Relaxed crystal structures

NiZnSb (F-43m), relaxed in r2SCAN:
{"group": "F-43m", "cell": {"a": 5.882}, "sites": [["Zn", "4a", 0, 0, 0], ["Ni", "4c", 0.25, 0.25, 0.25], ["Sb", "4b", 0.5, 0.5, 0.5]]}

NiGaSi (F-43m), relaxed in r2SCAN:
{"group": "F-43m", "cell": {"a": 5.497}, "sites": [["Ga", "4a", 0, 0, 0], ["Ni", "4c", 0.25, 0.25, 0.25], ["Si", "4b", 0.5, 0.5, 0.5]]}

NiBeSi (F-43m), relaxed in r2SCAN:
{"group": "F-43m", "cell": {"a": 5.208}, "sites": [["Be", "4a", 0, 0, 0], ["Ni", "4c", 0.25, 0.25, 0.25], ["Si", "4b", 0.5, 0.5, 0.5]]}

NiBeAs (F-43m), relaxed in r2SCAN:
{"group": "F-43m", "cell": {"a": 5.324}, "sites": [["Be", "4a", 0, 0, 0], ["Ni", "4c", 0.25, 0.25, 0.25], ["As", "4b", 0.5, 0.5, 0.5]]}

ScNiSn (F-43m), relaxed in r2SCAN:
{"group": "F-43m", "cell": {"a": 6.133}, "sites": [["Sc", "4a", 0, 0, 0], ["Ni", "4c", 0.25, 0.25, 0.25], ["Sn", "4b", 0.5, 0.5, 0.5]]}

NiGaSb (F-43m), relaxed in r2SCAN:
{"group": "F-43m", "cell": {"a": 5.96}, "sites": [["Ga", "4a", 0, 0, 0], ["Ni", "4c", 0.25, 0.25, 0.25], ["Sb", "4b", 0.5, 0.5, 0.5]]}
